Relaxed structures from a DFT study of these cases:
- the reaction H2 → H* + H* on bare Co(0001)
- H2 adsorbed on bare Co(0001)

They can include metastable forms and reference structures, such as a clean host or a free molecule. Learned potentials proposed many of the starting structures, and made any amorphous part.

A slab (Co64H2, net moment 114.5 μB), relaxed in r2SCAN+rVV10 with the first 32 atoms held:
66
Lattice="9.8533 0 0 -4.9267 8.5332 0 0 0 22.5" pbc="T T F"
Co 0 1.422 6
Co 2.463 1.422 6
Co 4.927 1.422 6
Co 7.39 1.422 6
Co -1.232 3.556 6
Co 1.232 3.556 6
Co 3.695 3.556 6
Co 6.158 3.556 6
Co -2.463 5.689 6
Co 0 5.689 6
Co 2.463 5.689 6
Co 4.927 5.689 6
Co -3.695 7.822 6
Co -1.232 7.822 6
Co 1.232 7.822 6
Co 3.695 7.822 6
Co 1.232 0.711 8.001
Co 3.695 0.711 8.001
Co 6.158 0.711 8.001
Co 8.622 0.711 8.001
Co 0 2.844 8.001
Co 2.463 2.844 8.001
Co 4.927 2.844 8.001
Co 7.39 2.844 8.001
Co -1.232 4.978 8.001
Co 1.232 4.978 8.001
Co 3.695 4.978 8.001
Co 6.158 4.978 8.001
Co -2.463 7.111 8.001
Co 0 7.111 8.001
Co 2.463 7.111 8.001
Co 4.927 7.111 8.001
Co 0.012 1.415 10.086
Co 2.447 1.417 10.085
Co 4.922 1.425 10.056
Co 7.388 1.426 10.055
Co -1.235 3.555 10.055
Co 1.229 3.559 10.06
Co 3.69 3.555 10.059
Co 6.154 3.558 10.065
Co -2.469 5.691 10.057
Co -0.002 5.69 10.059
Co 2.46 5.691 10.058
Co 4.924 5.693 10.06
Co -3.698 7.839 10.086
Co -1.232 7.823 10.057
Co 1.229 7.824 10.059
Co 3.691 7.823 10.06
Co 3.707 0.71 11.977
Co 6.156 0.711 11.981
Co 8.602 0.714 11.976
Co 4.925 2.847 11.986
Co 7.386 2.846 11.983
Co -0.01 2.86 11.977
Co 2.462 2.855 11.986
Co -1.231 4.981 11.98
Co 1.23 4.981 11.982
Co 3.691 4.98 11.982
Co 6.154 4.979 11.986
Co -2.456 7.1 11.977
Co -0.002 7.112 11.979
Co 2.46 7.11 11.981
Co 4.917 7.106 11.986
Co 1.227 0.714 12.129
H 1.023 0.324 13.688
H 1.461 1.078 13.69

A slab (Co64H2, net moment 114.6 μB), relaxed in r2SCAN+rVV10 with the first 32 atoms held:
66
Lattice="9.8533 0 0 -4.9267 8.5332 0 0 0 22.5" pbc="T T F"
Co 0 1.422 6
Co 2.463 1.422 6
Co 4.927 1.422 6
Co 7.39 1.422 6
Co -1.232 3.556 6
Co 1.232 3.556 6
Co 3.695 3.556 6
Co 6.158 3.556 6
Co -2.463 5.689 6
Co 0 5.689 6
Co 2.463 5.689 6
Co 4.927 5.689 6
Co -3.695 7.822 6
Co -1.232 7.822 6
Co 1.232 7.822 6
Co 3.695 7.822 6
Co 1.232 0.711 8.001
Co 3.695 0.711 8.001
Co 6.158 0.711 8.001
Co 8.622 0.711 8.001
Co 0 2.844 8.001
Co 2.463 2.844 8.001
Co 4.927 2.844 8.001
Co 7.39 2.844 8.001
Co -1.232 4.978 8.001
Co 1.232 4.978 8.001
Co 3.695 4.978 8.001
Co 6.158 4.978 8.001
Co -2.463 7.111 8.001
Co 0 7.111 8.001
Co 2.463 7.111 8.001
Co 4.927 7.111 8.001
Co -0.004 1.425 10.062
Co 2.459 1.425 10.064
Co 4.923 1.425 10.062
Co 7.386 1.425 10.062
Co -1.236 3.558 10.062
Co 1.228 3.558 10.064
Co 3.69 3.558 10.064
Co 6.154 3.558 10.062
Co -2.468 5.691 10.063
Co -0.004 5.691 10.062
Co 2.459 5.691 10.062
Co 4.922 5.692 10.063
Co -3.699 7.825 10.063
Co -1.236 7.825 10.062
Co 1.227 7.825 10.063
Co 3.691 7.825 10.062
Co 1.228 0.713 11.987
Co 3.692 0.712 11.986
Co 6.156 0.713 11.987
Co 8.618 0.714 11.987
Co -0.004 2.847 11.987
Co 2.46 2.846 11.992
Co 4.925 2.846 11.987
Co 7.387 2.846 11.987
Co -1.235 4.98 11.987
Co 1.227 4.98 11.986
Co 3.692 4.981 11.986
Co 6.154 4.98 11.987
Co -2.466 7.113 11.988
Co -0.004 7.112 11.987
Co 2.46 7.113 11.987
Co 4.923 7.113 11.988
H 2.123 3.272 15.055
H 2.412 2.964 15.668

A slab (Co64H2, net moment 114.5 μB), relaxed in r2SCAN+rVV10 with the first 32 atoms held:
66
Lattice="9.8533 0 0 -4.9267 8.5332 0 0 0 22.5" pbc="T T F"
Co 0 1.422 6
Co 2.463 1.422 6
Co 4.927 1.422 6
Co 7.39 1.422 6
Co -1.232 3.556 6
Co 1.232 3.556 6
Co 3.695 3.556 6
Co 6.158 3.556 6
Co -2.463 5.689 6
Co 0 5.689 6
Co 2.463 5.689 6
Co 4.927 5.689 6
Co -3.695 7.822 6
Co -1.232 7.822 6
Co 1.232 7.822 6
Co 3.695 7.822 6
Co 1.232 0.711 8.001
Co 3.695 0.711 8.001
Co 6.158 0.711 8.001
Co 8.622 0.711 8.001
Co 0 2.844 8.001
Co 2.463 2.844 8.001
Co 4.927 2.844 8.001
Co 7.39 2.844 8.001
Co -1.232 4.978 8.001
Co 1.232 4.978 8.001
Co 3.695 4.978 8.001
Co 6.158 4.978 8.001
Co -2.463 7.111 8.001
Co 0 7.111 8.001
Co 2.463 7.111 8.001
Co 4.927 7.111 8.001
Co -0.004 1.422 10.06
Co 2.46 1.438 10.085
Co 4.926 1.422 10.057
Co 7.388 1.424 10.058
Co 1.243 3.548 10.087
Co 3.678 3.549 10.087
Co -1.233 3.559 10.055
Co 6.153 3.559 10.056
Co -2.468 5.691 10.064
Co -0.003 5.688 10.056
Co 2.461 5.691 10.061
Co 4.922 5.688 10.06
Co -3.697 7.826 10.06
Co -1.237 7.825 10.057
Co 1.229 7.823 10.058
Co 3.691 7.824 10.058
Co 1.223 0.708 11.988
Co 3.702 0.702 11.979
Co 6.157 0.712 11.979
Co 8.619 0.711 11.981
Co -0.02 2.846 11.976
Co 4.941 2.843 11.977
Co 7.387 2.844 11.981
Co -1.235 4.98 11.983
Co 1.222 4.991 11.979
Co 3.694 4.987 11.988
Co 6.155 4.981 11.986
Co -2.467 7.112 11.986
Co -0.001 7.115 11.981
Co 2.462 7.114 11.982
Co 4.923 7.114 11.983
Co 2.458 2.85 12.128
H 2.311 2.424 13.681
H 2.646 3.233 13.687

A slab (Co64H2, net moment 114.6 μB), relaxed in r2SCAN+rVV10 with the first 32 atoms held:
66
Lattice="9.8533 0 0 -4.9267 8.5332 0 0 0 22.5" pbc="T T F"
Co 0 1.422 6
Co 2.463 1.422 6
Co 4.927 1.422 6
Co 7.39 1.422 6
Co -1.232 3.556 6
Co 1.232 3.556 6
Co 3.695 3.556 6
Co 6.158 3.556 6
Co -2.463 5.689 6
Co 0 5.689 6
Co 2.463 5.689 6
Co 4.927 5.689 6
Co -3.695 7.822 6
Co -1.232 7.822 6
Co 1.232 7.822 6
Co 3.695 7.822 6
Co 1.232 0.711 8.001
Co 3.695 0.711 8.001
Co 6.158 0.711 8.001
Co 8.622 0.711 8.001
Co 0 2.844 8.001
Co 2.463 2.844 8.001
Co 4.927 2.844 8.001
Co 7.39 2.844 8.001
Co -1.232 4.978 8.001
Co 1.232 4.978 8.001
Co 3.695 4.978 8.001
Co 6.158 4.978 8.001
Co -2.463 7.111 8.001
Co 0 7.111 8.001
Co 2.463 7.111 8.001
Co 4.927 7.111 8.001
Co -0.005 1.425 10.063
Co 2.459 1.424 10.064
Co 4.922 1.425 10.063
Co 7.385 1.425 10.063
Co -1.236 3.558 10.063
Co 1.227 3.558 10.063
Co 3.69 3.558 10.063
Co 6.154 3.558 10.063
Co -2.468 5.691 10.063
Co -0.005 5.691 10.063
Co 2.458 5.691 10.063
Co 4.921 5.691 10.063
Co -3.7 7.824 10.063
Co -1.236 7.825 10.063
Co 1.227 7.825 10.063
Co 3.69 7.825 10.063
Co 1.228 0.713 11.988
Co 3.691 0.713 11.989
Co 6.155 0.713 11.987
Co 8.617 0.713 11.988
Co -0.004 2.846 11.988
Co 2.459 2.847 11.987
Co 4.924 2.847 11.988
Co 7.387 2.846 11.988
Co -1.235 4.98 11.988
Co 1.227 4.98 11.988
Co 3.691 4.979 11.987
Co 6.155 4.98 11.988
Co -2.467 7.112 11.988
Co -0.003 7.113 11.988
Co 2.46 7.113 11.988
Co 4.923 7.113 11.988
H 3.243 0.725 15.35
H 2.641 1.073 15.613

A slab (Co64H2, net moment 114.6 μB), relaxed in r2SCAN+rVV10 with the first 32 atoms held:
66
Lattice="9.8533 0 0 -4.9267 8.5332 0 0 0 22.5" pbc="T T F"
Co 0 1.422 6
Co 2.463 1.422 6
Co 4.927 1.422 6
Co 7.39 1.422 6
Co -1.232 3.556 6
Co 1.232 3.556 6
Co 3.695 3.556 6
Co 6.158 3.556 6
Co -2.463 5.689 6
Co 0 5.689 6
Co 2.463 5.689 6
Co 4.927 5.689 6
Co -3.695 7.822 6
Co -1.232 7.822 6
Co 1.232 7.822 6
Co 3.695 7.822 6
Co 1.232 0.711 8.001
Co 3.695 0.711 8.001
Co 6.158 0.711 8.001
Co 8.622 0.711 8.001
Co 0 2.844 8.001
Co 2.463 2.844 8.001
Co 4.927 2.844 8.001
Co 7.39 2.844 8.001
Co -1.232 4.978 8.001
Co 1.232 4.978 8.001
Co 3.695 4.978 8.001
Co 6.158 4.978 8.001
Co -2.463 7.111 8.001
Co 0 7.111 8.001
Co 2.463 7.111 8.001
Co 4.927 7.111 8.001
Co 6.162 3.56 10.049
Co -0.007 1.423 10.053
Co 2.461 1.423 10.078
Co 4.915 1.42 10.08
Co 7.383 1.424 10.055
Co 1.244 3.547 10.085
Co 3.685 3.55 10.08
Co -1.226 3.558 10.061
Co -2.461 5.697 10.062
Co 0.001 5.691 10.06
Co 2.462 5.689 10.057
Co 4.922 5.684 10.056
Co -3.7 7.82 10.054
Co -1.235 7.842 10.087
Co 1.229 7.823 10.058
Co 3.691 7.822 10.06
Co 1.18 0.681 11.986
Co 6.155 0.707 11.983
Co 8.61 0.712 11.973
Co 0 2.846 11.983
Co 7.397 2.846 11.974
Co 4.979 2.876 11.993
Co -1.226 4.983 11.988
Co 1.235 4.97 11.982
Co 3.69 4.978 11.986
Co 6.163 4.985 11.976
Co -2.463 7.112 11.986
Co -0.006 7.119 11.983
Co 2.457 7.108 11.98
Co 4.92 7.102 11.975
Co 3.683 0.723 12.102
Co 2.467 2.83 12.101
H 3.888 2.244 13.021
H 2.273 1.31 13.055

A slab (Co64H2, net moment 114.6 μB), relaxed in r2SCAN+rVV10 with the first 32 atoms held:
66
Lattice="9.8533 0 0 -4.9267 8.5332 0 0 0 22.5" pbc="T T F"
Co 0 1.422 6
Co 2.463 1.422 6
Co 4.927 1.422 6
Co 7.39 1.422 6
Co -1.232 3.556 6
Co 1.232 3.556 6
Co 3.695 3.556 6
Co 6.158 3.556 6
Co -2.463 5.689 6
Co 0 5.689 6
Co 2.463 5.689 6
Co 4.927 5.689 6
Co -3.695 7.822 6
Co -1.232 7.822 6
Co 1.232 7.822 6
Co 3.695 7.822 6
Co 1.232 0.711 8.001
Co 3.695 0.711 8.001
Co 6.158 0.711 8.001
Co 8.622 0.711 8.001
Co 0 2.844 8.001
Co 2.463 2.844 8.001
Co 4.927 2.844 8.001
Co 7.39 2.844 8.001
Co -1.232 4.978 8.001
Co 1.232 4.978 8.001
Co 3.695 4.978 8.001
Co 6.158 4.978 8.001
Co -2.463 7.111 8.001
Co 0 7.111 8.001
Co 2.463 7.111 8.001
Co 4.927 7.111 8.001
Co -0.005 1.425 10.063
Co 2.458 1.425 10.063
Co 4.922 1.425 10.063
Co 7.385 1.425 10.063
Co -1.237 3.558 10.063
Co 1.227 3.558 10.063
Co 3.69 3.558 10.063
Co 6.153 3.558 10.063
Co -2.468 5.691 10.063
Co -0.005 5.691 10.063
Co 2.458 5.691 10.063
Co 4.922 5.691 10.063
Co -3.7 7.824 10.063
Co -1.237 7.825 10.063
Co 1.227 7.825 10.063
Co 3.69 7.825 10.063
Co 1.227 0.712 11.987
Co 3.691 0.713 11.988
Co 6.154 0.713 11.988
Co 8.617 0.713 11.988
Co -0.004 2.846 11.987
Co 2.459 2.846 11.987
Co 4.923 2.846 11.988
Co 7.386 2.847 11.988
Co -1.236 4.979 11.988
Co 1.228 4.979 11.988
Co 3.691 4.98 11.988
Co 6.154 4.98 11.988
Co -2.466 7.112 11.988
Co -0.004 7.113 11.988
Co 2.459 7.113 11.988
Co 4.922 7.113 11.988
H 1.426 1.14 15.091
H 1.362 1 15.819

A slab (Co64H2, net moment 114.6 μB), relaxed in r2SCAN+rVV10 with the first 32 atoms held:
66
Lattice="9.8533 0 0 -4.9267 8.5332 0 0 0 22.5" pbc="T T F"
Co 0 1.422 6
Co 2.463 1.422 6
Co 4.927 1.422 6
Co 7.39 1.422 6
Co -1.232 3.556 6
Co 1.232 3.556 6
Co 3.695 3.556 6
Co 6.158 3.556 6
Co -2.463 5.689 6
Co 0 5.689 6
Co 2.463 5.689 6
Co 4.927 5.689 6
Co -3.695 7.822 6
Co -1.232 7.822 6
Co 1.232 7.822 6
Co 3.695 7.822 6
Co 1.232 0.711 8.001
Co 3.695 0.711 8.001
Co 6.158 0.711 8.001
Co 8.622 0.711 8.001
Co 0 2.844 8.001
Co 2.463 2.844 8.001
Co 4.927 2.844 8.001
Co 7.39 2.844 8.001
Co -1.232 4.978 8.001
Co 1.232 4.978 8.001
Co 3.695 4.978 8.001
Co 6.158 4.978 8.001
Co -2.463 7.111 8.001
Co 0 7.111 8.001
Co 2.463 7.111 8.001
Co 4.927 7.111 8.001
Co 0.003 1.421 10.067
Co 2.461 1.429 10.078
Co 4.918 1.421 10.068
Co 7.387 1.423 10.06
Co -1.233 3.556 10.058
Co 1.23 3.555 10.066
Co 3.692 3.554 10.067
Co 6.155 3.557 10.058
Co -2.466 5.695 10.069
Co 0.001 5.687 10.067
Co 2.461 5.69 10.068
Co 4.919 5.687 10.068
Co -3.697 7.822 10.065
Co -1.235 7.823 10.066
Co 1.229 7.822 10.056
Co 3.694 7.822 10.057
Co 1.228 0.716 12.016
Co 3.695 0.716 12.018
Co 6.151 0.711 11.979
Co 8.625 0.712 11.979
Co -0.011 2.836 11.981
Co 4.935 2.836 11.982
Co 7.388 2.847 11.983
Co 2.462 2.853 12.027
Co -1.232 4.981 11.979
Co 1.223 4.98 12.016
Co 3.7 4.98 12.019
Co 6.156 4.981 11.98
Co -2.466 7.106 12.022
Co 0.01 7.103 11.979
Co 2.462 7.126 11.982
Co 4.914 7.103 11.981
H 2.463 0.002 13.004
H 2.462 4.28 13.009

A slab (Co64H2, net moment 114.5 μB), relaxed in r2SCAN+rVV10 with the first 32 atoms held:
66
Lattice="9.8533 0 0 -4.9267 8.5332 0 0 0 22.5" pbc="T T F"
Co 0 1.422 6
Co 2.463 1.422 6
Co 4.927 1.422 6
Co 7.39 1.422 6
Co -1.232 3.556 6
Co 1.232 3.556 6
Co 3.695 3.556 6
Co 6.158 3.556 6
Co -2.463 5.689 6
Co 0 5.689 6
Co 2.463 5.689 6
Co 4.927 5.689 6
Co -3.695 7.822 6
Co -1.232 7.822 6
Co 1.232 7.822 6
Co 3.695 7.822 6
Co 1.232 0.711 8.001
Co 3.695 0.711 8.001
Co 6.158 0.711 8.001
Co 8.622 0.711 8.001
Co 0 2.844 8.001
Co 2.463 2.844 8.001
Co 4.927 2.844 8.001
Co 7.39 2.844 8.001
Co -1.232 4.978 8.001
Co 1.232 4.978 8.001
Co 3.695 4.978 8.001
Co 6.158 4.978 8.001
Co -2.463 7.111 8.001
Co 0 7.111 8.001
Co 2.463 7.111 8.001
Co 4.927 7.111 8.001
Co -0.001 1.425 10.056
Co 2.476 1.416 10.087
Co 4.912 1.418 10.085
Co 7.385 1.425 10.058
Co -1.236 3.558 10.064
Co 1.229 3.555 10.055
Co 3.693 3.559 10.059
Co 6.154 3.556 10.06
Co -2.465 5.694 10.06
Co -0.005 5.692 10.056
Co 2.461 5.69 10.058
Co 4.924 5.691 10.059
Co -3.698 7.823 10.062
Co -1.234 7.841 10.088
Co 1.231 7.824 10.057
Co 3.693 7.824 10.058
Co 1.217 0.713 11.98
Co 6.167 0.709 11.982
Co 8.616 0.712 11.98
Co -0.002 2.846 11.983
Co 7.386 2.847 11.985
Co 2.452 2.861 11.977
Co 4.926 2.853 11.988
Co -1.236 4.979 11.984
Co 1.23 4.981 11.981
Co 3.693 4.981 11.98
Co 6.152 4.98 11.982
Co -2.47 7.107 11.988
Co 0.007 7.098 11.977
Co 2.463 7.112 11.979
Co 4.922 7.11 11.981
Co 3.688 0.712 12.131
H 3.435 0.406 13.699
H 4.027 1.051 13.676
